Relaxed structures from a DFT study of these cases:
- Sn on Zn's site near the interface of amorphous Al2O3 on amorphous InGaZn4O7
- Sn on Zn's site with added H near the interface of amorphous Al2O3 on amorphous InGaZn4O7

They can include metastable forms and reference structures, such as a clean host or a free molecule. Learned potentials proposed many of the starting structures, and made any amorphous part.

A periodic cell (Al52Ga11HIn11O155SnZn43, charge +3), relaxed in r2SCAN:
274
Lattice="11 0 0 0 11 0 0 0 25.5228" pbc="T T T"
O 2.197 0.335 0.016
Al 3.634 1.37 0.05
Zn 3.589 4.403 0.049
Zn 0.561 1.334 0.176
O 5.545 3.927 0.174
O 8.565 7.757 0.189
Zn 2.286 6.945 0.339
Al 10.69 4.591 0.358
Zn 10.527 7.912 0.42
Zn 5.102 8.653 0.388
Ga 6.657 0.506 0.516
O 7.005 9.735 0.604
In 7.557 5.823 0.657
O 3.221 8.836 0.79
Zn 8.634 2.326 1.397
O 6.027 7.205 1.441
O 3 5.598 1.452
O 3.954 1.905 1.713
O 10.432 1.565 1.825
O 6.89 1.37 2.129
O 7.776 3.994 2.063
O 0.872 7.605 2.095
In 7.749 8.453 2.137
O 10.853 4.474 2.157
In 5.73 3.195 2.25
Zn 4.474 6.52 2.364
Zn 1.358 5.71 2.569
O 8.727 6.62 2.612
Zn 2.364 8.873 2.599
Zn 10.667 10.897 2.755
Ga 3.054 0.947 3.022
O 9.535 9.357 3.008
O 1.663 10.675 3.008
Zn 0.346 2.774 3.157
O 4.905 4.873 3.302
Zn 10.47 7.646 3.487
In 8.971 4.806 3.627
O 3.797 7.894 3.617
O 6.958 9.572 3.692
Zn 6.333 0.6 3.835
O 4.402 10.969 3.805
O 2.155 2.384 3.869
O 5.463 2.488 4.389
O 1.96 5.431 4.445
Zn 5.231 8.985 4.402
In 3.473 3.837 4.593
O 10.228 3.36 4.726
Ga 8.66 9.988 4.654
O 10.302 0.161 4.804
Zn 5.774 5.759 4.796
O 0.969 8.381 4.828
Zn 1.105 10.331 4.995
O 9.969 6.329 5.074
Zn 2.632 7.256 5.058
O 7.582 4.993 5.26
O 7.659 0.411 5.391
O 6.395 7.378 5.561
Zn 4.293 0.562 5.662
In 0.397 4.823 5.756
Zn 9.402 1.566 5.879
Ga 8.168 6.832 5.901
O 8.93 8.662 5.935
O 2.421 0.214 6.147
In 6.447 3.247 6.144
O 4.655 4.666 6.06
O 4.969 9.73 6.208
In 10.832 7.971 6.556
Zn 1.39 1.667 6.696
O 1.822 3.545 6.714
O 3.277 7.633 6.838
Zn 6.582 10.741 6.889
O 5.383 1.44 7.056
O 8.211 2.493 7.115
Zn 5.315 8.051 7.145
Zn 2.895 9.57 7.309
O 0.577 6.153 7.442
O 10.718 1.455 7.581
O 8.681 6.773 7.746
O 0.902 9.308 7.672
Zn 4.647 5.078 7.935
O 6.221 4.002 8.209
Zn 2.315 6.779 8.243
Zn 4.171 1.168 8.539
Zn 9.705 2.86 8.502
O 5.583 6.711 8.518
O 6.7 9.602 8.451
Zn 0.064 10.79 8.539
Ga 1.957 3.74 8.562
Zn 6.981 2.287 8.689
Zn 7.29 5.563 8.794
Zn 10.249 5.714 8.914
O 3.854 10.265 8.91
In 8.318 8.448 8.992
O 2.643 2.147 9.142
O 3.127 5.043 9.143
O 8.803 4.46 9.34
O 0.382 3.981 9.446
O 9.464 10.075 9.592
O 5.662 1.431 9.905
O 8.547 2.024 10.033
O 2.501 7.512 9.979
Zn 5.656 10.299 10.046
Zn 5.587 7.495 10.222
O 1.087 10.849 10.226
O 10.457 7.096 10.279
O 7.502 7.098 10.418
In 2.785 9.522 10.575
Ga 8.518 0.318 10.683
In 1.979 1.546 11.014
Ga 8.451 3.664 11.049
Zn 3.413 5.188 11.098
Ga 1.088 7.184 11.093
O 4.752 8.814 11.234
Ga 5.477 2.525 11.311
Zn 10.692 9.789 11.275
O 6.646 3.954 11.365
Zn 0.368 4.373 11.383
O 7.082 10.482 11.378
O 3.472 0.245 11.692
Zn 8.971 6.949 11.698
O 3.901 3.364 11.842
O 9.569 4.913 11.877
O 1.199 8.766 12.017
O 9.711 0.273 12.086
O 1.703 5.705 12.104
O 0.63 2.605 12.155
O 4.868 6.041 12.354
O 9.399 8.629 12.649
Zn 6.648 5.229 12.839
O 8.423 2.555 12.9
Ga 10.105 1.792 13.013
Zn 4.867 8.135 13.014
Zn 7.84 9.731 12.986
O 5.519 1.636 13.165
H 4.315 6.055 13.156
Al 4.021 0.432 13.307
O 8.028 6.262 13.661
Zn 0.034 8.624 13.67
Zn 9.698 5.3 13.813
Sn 4.248 3.223 13.933
O 3.104 7.495 13.882
O 2.986 1.646 13.981
Al 1.965 6.101 14.056
O 6.492 8.533 14.091
Ga 7.167 2.094 14.154
Zn 1.325 2.701 14.225
O 2.696 4.431 14.245
O 0.234 6.727 14.232
O 4.259 9.98 14.315
O 0.046 1.195 14.412
O 6.142 3.984 14.386
O 10.612 3.825 14.477
O 7.232 10.939 14.564
O 1.29 9.645 14.801
Al 7.662 7.435 14.966
Al 2.881 8.88 14.965
Al 5.862 9.907 15.274
Al 0.349 10.964 15.558
O 7.86 1.967 15.859
O 9.166 7.782 15.858
O 4.273 3 15.963
Al 6.041 4.958 16.043
O 4.362 5.539 16.027
O 1.828 6.008 15.973
O 9.69 10.384 15.962
Al 8.176 0.25 16.075
O 6.703 6.587 16.133
Al 0.18 6.78 16.067
Al 10.76 3.836 16.206
Al 2.903 4.392 16.219
O 1.465 3.225 16.293
O 5.329 0.201 16.555
O 3.237 8.392 16.598
O 10.189 5.473 16.702
O 6.575 9.057 16.68
O 0.891 0.533 17.043
O 7.469 4.31 16.954
Al 9.756 8.965 17.026
Al 4.778 1.787 17.143
O 0.391 8.256 17.074
O 9.835 2.938 17.327
Al 3.538 6.464 17.428
Al 1.581 1.976 17.599
Al 7.956 2.637 17.576
Al 8.672 5.413 17.657
O 7.747 0.135 17.793
Al 6.437 7.547 17.774
Al 1.976 8.668 17.87
O 3.256 1.54 17.993
O 3.07 4.705 17.964
Al 6.121 10.332 18.021
O 6.103 2.509 18.123
O 5.069 6.553 18.389
O 7.808 6.677 18.522
O 2.449 7.189 18.632
O 9.469 9.476 18.69
O 2.273 10.062 18.857
O 1.073 2.951 18.968
O 5.892 8.863 19.019
O 8.734 1.984 19.17
Al 10.185 3.11 19.192
O 9.172 4.627 19.191
O 5.148 0.243 19.335
Al 8.954 0.211 19.298
Al 3.368 0.37 19.315
Al 2.506 4.194 19.547
Al 5.734 3.144 19.729
O 3.944 3.115 20.128
O 6.458 4.74 20.052
O 1.122 5.317 20.081
Al 5.188 5.971 20.066
O 0.732 8.439 20.121
Al 9.999 8.55 20.089
Al 8.147 5.681 20.212
O 10.685 0.302 20.265
Al 2.018 6.977 20.344
Al 1.196 10.169 20.441
O 9.294 7.055 20.484
O 3.571 5.599 20.63
Al 5.022 8.678 20.57
O 7.766 10.805 20.58
O 2.452 0.45 20.818
Al 6.141 0.394 20.937
O 10.53 3.06 21.006
O 3.297 8.361 20.979
O 5.942 2.128 21.155
O 5.867 7.2 21.161
Al 0.564 4.408 21.458
Al 10.76 1.45 21.711
O 9.557 9.228 21.678
O 5.281 10.018 21.654
Al 4.288 2.654 21.87
O 2.183 3.799 22.054
O 8.371 5.59 22.059
O 1.828 6.662 22.149
Al 9.036 7.332 22.222
Al 8.413 10.493 22.259
O 0.959 10.095 22.369
O 9.242 1.137 22.543
Al 3.292 5.363 22.52
Al 2.364 0.341 22.608
O 3.987 1.165 22.779
O 4.721 4.117 22.82
Al 2.968 8.098 22.757
O 6.83 0.356 22.971
O 1.085 1.635 22.971
O 10.787 4.857 22.994
O 7.63 7.991 23.001
O 4.217 6.863 23.146
Al 5.978 7.256 23.081
O 10.437 7.525 23.312
O 7.56 3.407 23.402
Al 8.962 4.604 23.36
Al 10.623 9.345 23.397
Al 5.066 10.58 23.401
O 3.26 9.869 23.505
Al 7.901 1.688 23.551
Al 0.818 6.38 23.675
Al 1.663 3.288 23.791
O 8.963 9.972 23.93
Al 6.052 4.251 23.998
O 2.298 5.12 24.107
O 5.758 8.897 24.104
O 6.539 5.918 24.207
O 1.938 7.889 24.238
Al 7.705 8.902 24.577
O 3.051 2.756 24.755
Al 2.132 9.585 25.034
O 5.06 0.43 25.099
O 0.415 3.177 25.124
O 9.078 4.741 25.146
O 0.306 9.573 25.111
O 8.014 1.49 25.276
O 0.356 6.157 25.448

A periodic cell (Al52Ga11HIn11O155SnZn43, charge +3), relaxed in r2SCAN:
274
Lattice="11 0 0 0 11 0 0 0 25.5228" pbc="T T T"
Al 3.631 1.372 0.041
Zn 3.58 4.41 0.043
Zn 0.558 1.34 0.18
O 5.541 3.939 0.174
O 8.554 7.75 0.181
Al 10.686 4.589 0.356
Zn 2.256 6.968 0.371
Zn 10.514 7.909 0.411
Zn 5.096 8.652 0.386
Ga 6.649 0.505 0.516
O 6.998 9.733 0.598
In 7.546 5.817 0.655
O 3.217 8.848 0.793
Zn 8.624 2.324 1.396
O 2.994 5.6 1.445
O 6.022 7.202 1.438
O 3.953 1.901 1.703
O 10.425 1.565 1.821
O 6.88 1.373 2.125
O 7.767 3.996 2.06
O 0.884 7.599 2.082
In 7.744 8.451 2.132
O 10.849 4.473 2.156
In 5.718 3.2 2.255
Zn 4.466 6.52 2.364
Zn 1.361 5.697 2.577
O 8.733 6.624 2.613
Zn 2.365 8.882 2.612
Zn 10.666 10.897 2.757
Ga 3.05 0.954 3.02
O 9.531 9.355 2.994
O 1.658 10.681 3.011
Zn 0.344 2.769 3.155
O 4.89 4.878 3.308
Zn 10.47 7.645 3.468
In 8.966 4.803 3.622
O 3.797 7.895 3.621
O 6.953 9.568 3.687
Zn 6.317 0.604 3.83
O 2.155 2.397 3.848
O 4.393 10.975 3.808
O 5.456 2.501 4.386
Zn 5.24 8.968 4.418
O 1.958 5.428 4.451
In 3.468 3.831 4.615
Ga 8.654 9.986 4.645
O 10.212 3.349 4.719
O 10.291 0.151 4.8
Zn 5.752 5.766 4.801
O 0.962 8.374 4.806
Zn 1.09 10.329 5.011
O 9.973 6.315 5.074
Zn 2.628 7.256 5.061
O 7.571 5 5.248
O 7.661 0.427 5.363
O 6.372 7.377 5.581
Zn 4.271 0.547 5.667
In 0.395 4.799 5.751
Zn 9.402 1.577 5.863
Ga 8.148 6.821 5.892
O 8.912 8.65 5.921
O 4.653 4.673 6.08
O 2.407 0.199 6.167
In 6.434 3.259 6.152
O 4.979 9.736 6.208
In 10.814 7.924 6.525
O 1.826 3.538 6.703
Zn 1.429 1.646 6.826
O 3.27 7.632 6.843
Zn 6.582 10.787 6.861
O 5.365 1.461 7.043
O 8.198 2.49 7.112
Zn 5.299 8.081 7.185
Zn 2.865 9.559 7.328
O 0.587 6.123 7.449
O 10.695 1.435 7.584
O 0.872 9.269 7.627
O 8.69 6.757 7.729
Zn 4.679 5.142 7.949
O 6.232 4.024 8.228
Zn 2.317 6.782 8.257
O 6.709 9.696 8.439
Zn 4.18 1.138 8.539
Zn 9.694 2.852 8.494
Ga 1.981 3.777 8.547
Zn 0 10.729 8.478
O 5.602 6.771 8.566
Zn 6.974 2.295 8.699
Zn 7.301 5.576 8.828
Zn 10.263 5.705 8.914
In 8.239 8.441 8.923
O 3.849 10.251 8.906
O 2.592 2.107 9.036
O 3.153 5.04 9.16
O 8.824 4.455 9.356
O 0.409 3.939 9.461
O 9.439 10.018 9.567
O 5.642 1.428 9.903
O 8.555 2.008 10.024
O 2.555 7.507 9.993
Zn 5.678 10.246 10.059
O 1.079 10.751 10.136
O 10.534 7.043 10.31
O 7.553 7.112 10.401
Zn 5.555 7.333 10.41
In 2.83 9.523 10.606
Ga 8.546 0.295 10.662
In 1.817 1.51 10.862
Ga 8.472 3.638 11.062
Zn 3.513 5.275 11.13
Ga 1.16 7.165 11.117
Zn 10.685 9.671 11.198
Ga 5.466 2.532 11.294
O 4.775 8.898 11.296
O 6.68 3.9 11.393
Zn 0.379 4.405 11.373
O 7.092 10.543 11.407
O 3.363 0.358 11.689
Zn 9.01 6.929 11.664
O 3.926 3.387 11.901
O 9.577 4.89 11.904
O 9.83 0.246 11.981
O 5.013 6.172 12.004
O 1.217 8.757 12.024
O 0.637 2.61 12.148
O 1.74 5.687 12.135
O 9.398 8.611 12.642
Zn 6.585 5.328 12.746
O 8.447 2.476 12.897
Zn 7.769 9.633 12.943
Ga 10.119 1.714 12.976
Zn 4.814 7.886 13.005
Al 4.086 0.397 13.23
O 5.486 1.644 13.19
O 7.996 6.267 13.666
Zn 0.037 8.607 13.666
Zn 9.668 5.347 13.831
Sn 4.323 3.328 13.919
O 3.087 7.518 13.9
Al 2.023 6.096 14.044
O 2.977 1.548 14.085
Ga 7.19 2.019 14.144
Zn 1.235 2.868 14.131
O 6.452 8.524 14.077
O 2.661 4.369 14.26
O 0.288 6.725 14.278
O 4.24 10.028 14.327
O 0.076 1.261 14.415
O 6.183 4.005 14.387
O 10.593 3.909 14.528
O 7.221 10.935 14.558
O 1.278 9.676 14.771
Al 2.874 8.919 14.946
Al 7.639 7.452 14.959
H 3.021 1.442 15.051
Al 5.838 9.897 15.258
Al 0.338 10.986 15.532
O 7.853 1.953 15.87
O 4.186 2.864 15.905
O 9.126 7.806 15.86
Al 6.11 4.98 16.02
O 4.394 5.417 16.034
O 1.921 5.997 16.009
O 9.693 10.41 15.967
Al 8.151 0.23 16.089
O 6.671 6.622 16.13
Al 0.281 6.761 16.102
Al 10.769 3.857 16.245
Al 2.912 4.324 16.243
O 1.456 3.207 16.305
O 5.322 0.205 16.56
O 3.242 8.427 16.576
O 6.556 9.068 16.673
O 10.253 5.504 16.772
O 7.533 4.34 16.926
O 0.967 0.521 16.995
Al 9.768 8.965 17.008
O 0.411 8.268 17.056
Al 4.794 1.78 17.173
O 9.847 2.936 17.342
Al 3.516 6.416 17.407
Al 1.57 1.972 17.627
Al 7.975 2.661 17.564
Al 8.706 5.447 17.677
O 7.737 0.116 17.805
Al 6.418 7.553 17.766
Al 2.002 8.683 17.857
O 3.258 1.553 18.01
O 3.075 4.66 17.983
Al 6.109 10.326 18.017
O 6.109 2.56 18.101
O 5.051 6.547 18.367
O 7.792 6.686 18.524
O 2.443 7.183 18.609
O 9.485 9.477 18.677
O 2.284 10.066 18.864
O 1.061 2.937 18.993
O 5.865 8.863 19.012
O 8.722 1.982 19.164
Al 10.173 3.108 19.212
O 9.161 4.628 19.203
Al 8.948 0.205 19.294
O 5.158 0.268 19.327
Al 3.375 0.377 19.328
Al 2.51 4.186 19.581
Al 5.741 3.149 19.73
O 6.452 4.747 20.05
Al 5.177 5.973 20.048
O 3.955 3.103 20.141
O 1.111 5.32 20.071
O 0.732 8.44 20.117
Al 10 8.55 20.082
Al 8.131 5.687 20.219
O 10.686 0.308 20.258
Al 2.009 6.979 20.331
Al 1.196 10.168 20.444
O 9.29 7.056 20.479
O 3.564 5.592 20.618
Al 5.012 8.674 20.569
O 7.769 10.793 20.579
O 2.452 0.45 20.824
Al 6.151 0.392 20.94
O 10.511 3.065 21.018
O 3.29 8.356 20.971
O 5.862 7.197 21.147
O 5.964 2.13 21.153
Al 0.546 4.421 21.456
O 5.273 10.02 21.643
Al 10.758 1.451 21.712
O 9.562 9.227 21.674
Al 4.314 2.645 21.875
O 2.167 3.809 22.033
O 8.363 5.596 22.06
O 1.823 6.663 22.141
Al 9.036 7.336 22.219
Al 8.414 10.485 22.259
O 0.955 10.1 22.368
O 9.241 1.132 22.542
Al 3.285 5.36 22.512
Al 2.363 0.343 22.613
O 3.993 1.16 22.776
O 4.719 4.115 22.817
Al 2.963 8.092 22.753
O 6.828 0.351 22.962
O 1.087 1.64 22.965
O 10.775 4.865 22.993
O 7.624 8 22.986
O 4.216 6.858 23.132
Al 5.976 7.253 23.073
O 10.436 7.526 23.311
O 7.555 3.406 23.398
Al 8.954 4.608 23.361
Al 10.623 9.345 23.398
Al 5.063 10.574 23.397
Al 7.898 1.686 23.547
O 3.258 9.865 23.497
Al 0.819 6.38 23.676
Al 1.662 3.29 23.782
O 8.962 9.967 23.929
Al 6.048 4.253 23.998
O 2.29 5.115 24.095
O 5.751 8.892 24.098
O 6.54 5.919 24.197
O 1.942 7.883 24.239
Al 7.698 8.9 24.573
O 3.054 2.759 24.742
Al 2.13 9.585 25.031
O 5.056 0.427 25.092
O 0.415 3.18 25.118
O 9.071 4.737 25.147
O 0.305 9.567 25.109
O 8.006 1.487 25.272
O 0.348 6.155 25.444
O 2.191 0.34 25.517

A periodic cell (Al52Ga11HIn11O155SnZn43, charge +3), relaxed in r2SCAN:
274
Lattice="11 0 0 0 11 0 0 0 25.5228" pbc="T T T"
Al 3.627 1.376 0.033
Zn 3.571 4.412 0.049
Zn 0.553 1.345 0.183
O 5.532 3.937 0.175
O 8.552 7.759 0.181
Al 10.68 4.593 0.361
Zn 2.246 6.977 0.383
Zn 10.509 7.912 0.428
Zn 5.09 8.659 0.379
Ga 6.639 0.506 0.514
O 6.984 9.732 0.593
In 7.546 5.821 0.664
O 3.213 8.857 0.793
Zn 8.619 2.319 1.395
O 2.988 5.604 1.446
O 6.014 7.207 1.43
O 3.951 1.897 1.695
O 10.42 1.564 1.819
O 6.877 1.369 2.122
O 7.766 3.99 2.059
O 0.883 7.601 2.088
In 7.738 8.453 2.13
O 10.847 4.475 2.158
In 5.717 3.199 2.255
Zn 4.465 6.521 2.363
Zn 1.359 5.697 2.584
O 8.718 6.617 2.6
Zn 2.368 8.884 2.618
Zn 10.666 10.894 2.751
Ga 3.051 0.954 3.016
O 9.531 9.351 2.988
O 1.657 10.683 3.004
Zn 0.341 2.767 3.155
O 4.889 4.879 3.305
Zn 10.472 7.647 3.479
In 8.964 4.803 3.621
O 3.797 7.894 3.621
O 6.952 9.569 3.685
Zn 6.316 0.604 3.832
O 2.157 2.4 3.838
O 4.391 10.973 3.803
O 5.464 2.5 4.376
Zn 5.246 8.959 4.423
O 1.96 5.43 4.453
In 3.467 3.83 4.614
Ga 8.655 9.987 4.641
O 10.212 3.347 4.717
O 10.292 0.15 4.793
Zn 5.756 5.764 4.799
O 0.965 8.377 4.814
Zn 1.09 10.332 5.008
O 9.975 6.314 5.062
Zn 2.632 7.258 5.067
O 7.574 4.999 5.249
O 7.663 0.426 5.362
O 6.374 7.376 5.58
Zn 4.27 0.538 5.663
In 0.394 4.797 5.75
Zn 9.414 1.574 5.864
Ga 8.15 6.823 5.892
O 8.919 8.647 5.908
In 6.441 3.25 6.145
O 4.662 4.663 6.071
O 2.407 0.193 6.166
O 4.983 9.733 6.205
In 10.813 7.926 6.534
O 1.824 3.533 6.698
O 3.283 7.632 6.845
Zn 1.444 1.638 6.854
Zn 6.587 10.778 6.861
O 5.37 1.454 7.026
O 8.214 2.491 7.108
Zn 5.32 8.088 7.201
Zn 2.871 9.554 7.328
O 0.588 6.124 7.442
O 10.701 1.427 7.59
O 0.88 9.261 7.643
O 8.7 6.762 7.727
Zn 4.695 5.14 7.934
O 6.242 4.014 8.22
Zn 2.317 6.788 8.252
O 6.708 9.656 8.422
Zn 4.192 1.134 8.529
Zn 9.714 2.847 8.502
Ga 1.987 3.775 8.543
Zn 0.018 10.728 8.497
O 5.619 6.757 8.566
Zn 7.003 2.291 8.687
Zn 7.316 5.565 8.82
Zn 10.278 5.699 8.919
In 8.257 8.434 8.948
O 3.851 10.248 8.905
O 2.594 2.098 9.018
O 3.156 5.053 9.119
O 8.839 4.448 9.353
O 0.427 3.953 9.473
O 9.449 10.023 9.578
O 5.672 1.412 9.872
O 8.574 2.009 10.036
O 2.555 7.489 10.005
Zn 5.677 10.229 10.05
O 1.086 10.765 10.159
O 10.527 7.063 10.291
O 7.566 7.092 10.411
Zn 5.577 7.313 10.411
In 2.837 9.514 10.611
Ga 8.548 0.295 10.669
In 1.874 1.516 10.881
Ga 8.491 3.643 11.068
Zn 3.514 5.336 11.07
Ga 1.142 7.169 11.116
Zn 10.697 9.701 11.221
Ga 5.497 2.528 11.252
O 4.783 8.867 11.272
O 6.697 3.91 11.383
Zn 0.405 4.385 11.402
O 7.099 10.512 11.383
O 3.386 0.321 11.69
Zn 9.028 6.926 11.668
O 3.931 3.42 11.758
O 9.596 4.904 11.902
O 9.788 0.228 12.031
O 5.01 6.165 12.025
O 1.213 8.755 12.031
O 0.635 2.583 12.142
O 1.745 5.699 12.137
Zn 6.596 5.33 12.737
O 9.393 8.587 12.67
O 8.454 2.504 12.911
Zn 7.774 9.637 12.94
Ga 10.12 1.722 12.985
Zn 4.814 7.903 12.996
O 5.51 1.668 13.121
Al 4.019 0.48 13.274
O 7.992 6.225 13.708
Zn 0.041 8.616 13.678
Sn 4.281 3.366 13.77
Zn 9.683 5.324 13.836
O 3.096 7.54 13.911
O 3.039 1.734 14.014
Al 2.03 6.119 14.033
Ga 7.168 2.009 14.124
O 6.453 8.528 14.075
Zn 1.307 2.745 14.159
O 2.689 4.418 14.286
O 0.299 6.732 14.29
O 4.232 10.067 14.33
O 0.039 1.242 14.443
O 6.113 3.979 14.396
O 10.667 3.899 14.494
O 7.208 10.946 14.551
O 1.277 9.685 14.79
Al 7.628 7.447 14.965
Al 2.884 8.949 14.951
Al 5.831 9.905 15.248
H 3.535 2.046 15.539
Al 0.327 10.979 15.563
O 7.845 1.959 15.859
O 9.106 7.766 15.895
O 4.124 2.734 15.96
Al 6.121 4.978 16.003
O 1.939 6.017 16.031
O 9.673 10.379 15.951
Al 8.151 0.237 16.076
O 4.403 5.327 16.098
O 6.617 6.636 16.119
Al 0.289 6.759 16.108
Al 10.773 3.837 16.214
O 1.459 3.191 16.32
Al 2.861 4.354 16.251
O 5.331 0.196 16.578
O 3.247 8.449 16.582
O 6.565 9.067 16.667
O 10.272 5.485 16.757
O 7.558 4.356 16.891
Al 9.753 8.952 17.013
O 0.877 0.515 17.061
O 0.403 8.265 17.064
Al 4.818 1.699 17.334
O 9.853 2.934 17.33
Al 3.512 6.392 17.442
Al 7.99 2.677 17.545
Al 1.537 1.959 17.652
Al 8.721 5.464 17.66
O 7.743 0.125 17.798
Al 6.406 7.55 17.76
Al 2.001 8.681 17.851
O 3.218 1.526 18.042
O 3.039 4.655 18.001
Al 6.131 10.309 18.007
O 6.119 2.612 18.112
O 5.042 6.554 18.39
O 7.788 6.69 18.507
O 2.436 7.187 18.619
O 9.478 9.48 18.679
O 2.273 10.047 18.882
O 1.047 2.941 19.013
O 5.853 8.872 19.014
O 8.72 1.992 19.155
Al 10.168 3.118 19.21
O 9.158 4.637 19.188
Al 8.954 0.215 19.285
O 5.159 0.318 19.275
Al 3.357 0.349 19.35
Al 2.495 4.185 19.604
Al 5.751 3.18 19.751
O 3.96 3.114 20.142
O 6.455 4.771 20.067
O 1.097 5.329 20.082
Al 5.17 5.986 20.069
O 0.717 8.436 20.139
Al 9.988 8.556 20.085
Al 8.131 5.692 20.212
O 10.678 0.312 20.265
Al 1.994 6.986 20.339
O 9.274 7.064 20.475
Al 1.179 10.164 20.461
O 3.557 5.596 20.628
Al 5.001 8.678 20.572
O 7.767 10.803 20.568
O 2.441 0.442 20.839
Al 6.157 0.412 20.927
O 10.49 3.077 21.023
O 3.284 8.357 20.979
O 5.963 2.142 21.158
O 5.855 7.214 21.159
Al 0.532 4.426 21.462
O 5.246 10.055 21.608
Al 10.746 1.462 21.713
O 9.549 9.229 21.674
Al 4.303 2.652 21.88
O 2.16 3.812 22.027
O 8.367 5.595 22.056
O 1.818 6.667 22.149
Al 9.03 7.338 22.219
Al 8.41 10.493 22.254
O 0.94 10.106 22.382
O 9.229 1.139 22.54
Al 3.276 5.364 22.519
Al 2.348 0.348 22.628
O 3.98 1.169 22.779
O 4.713 4.121 22.82
Al 2.958 8.092 22.761
O 6.819 0.354 22.948
O 1.074 1.65 22.963
O 10.771 4.866 23.003
O 7.621 7.996 22.994
O 4.21 6.858 23.141
Al 5.97 7.256 23.082
O 10.43 7.529 23.31
O 7.546 3.41 23.4
Al 8.947 4.611 23.365
Al 10.612 9.347 23.408
Al 5.053 10.584 23.384
Al 7.886 1.69 23.545
O 3.251 9.867 23.493
Al 0.812 6.384 23.683
Al 1.65 3.298 23.784
O 8.952 9.975 23.928
Al 6.04 4.257 24.003
O 2.28 5.116 24.095
O 5.741 8.903 24.082
O 6.537 5.921 24.201
O 1.936 7.886 24.245
Al 7.694 8.904 24.572
O 3.046 2.766 24.739
Al 2.122 9.587 25.032
O 5.051 0.433 25.081
O 0.409 3.184 25.122
O 9.066 4.74 25.149
O 0.296 9.567 25.118
O 7.996 1.486 25.268
O 0.341 6.16 25.449
O 2.184 0.346 25.495
